Relaxed surfaces of AlTe (P63/mmc)

Miller indices refer to the conventional cell with roughly a = 4.0 Å, c = 16.5 Å. A slab's termination, or an adsorbate's site, needn't be the most stable one. Unless it was free, the lattice is the bulk crystal's, which may come from another functional.

A (0001) slab (4 Al and 4 Te atoms), relaxed in r2SCAN+rVV10:
8
Lattice="4.0216 0 0 -2.0108 3.4828 0 0 0 27.7481" pbc="T T F"
Te 0 2.322 6.908
Al 2.011 1.161 8.202
Al 2.011 1.161 10.765
Te 0 2.322 12.061
Te 2.011 1.161 15.687
Al 0 2.322 16.983
Al 0 2.322 19.547
Te 2.011 1.161 20.84

A (0001) slab (8 Al and 8 Te atoms), relaxed in r2SCAN+rVV10 with the first 8 atoms held:
16
Lattice="4.0216 0 0 -2.0108 3.4828 0 0 0 44.5808" pbc="T T F"
Te 2.011 1.161 15.546
Al 0 2.322 16.815
Al 0 2.322 19.349
Te 2.011 1.161 20.618
Te 0 2.322 23.963
Al 2.011 1.161 25.231
Al 2.011 1.161 27.766
Te 0 2.322 29.034
Te 0 2.322 6.77
Al 2.011 1.161 8.063
Al 2.011 1.161 10.628
Te 0 2.322 11.922
Te 2.011 1.161 32.659
Al 0 2.322 33.953
Al 0 2.322 36.518
Te 2.011 1.161 37.811
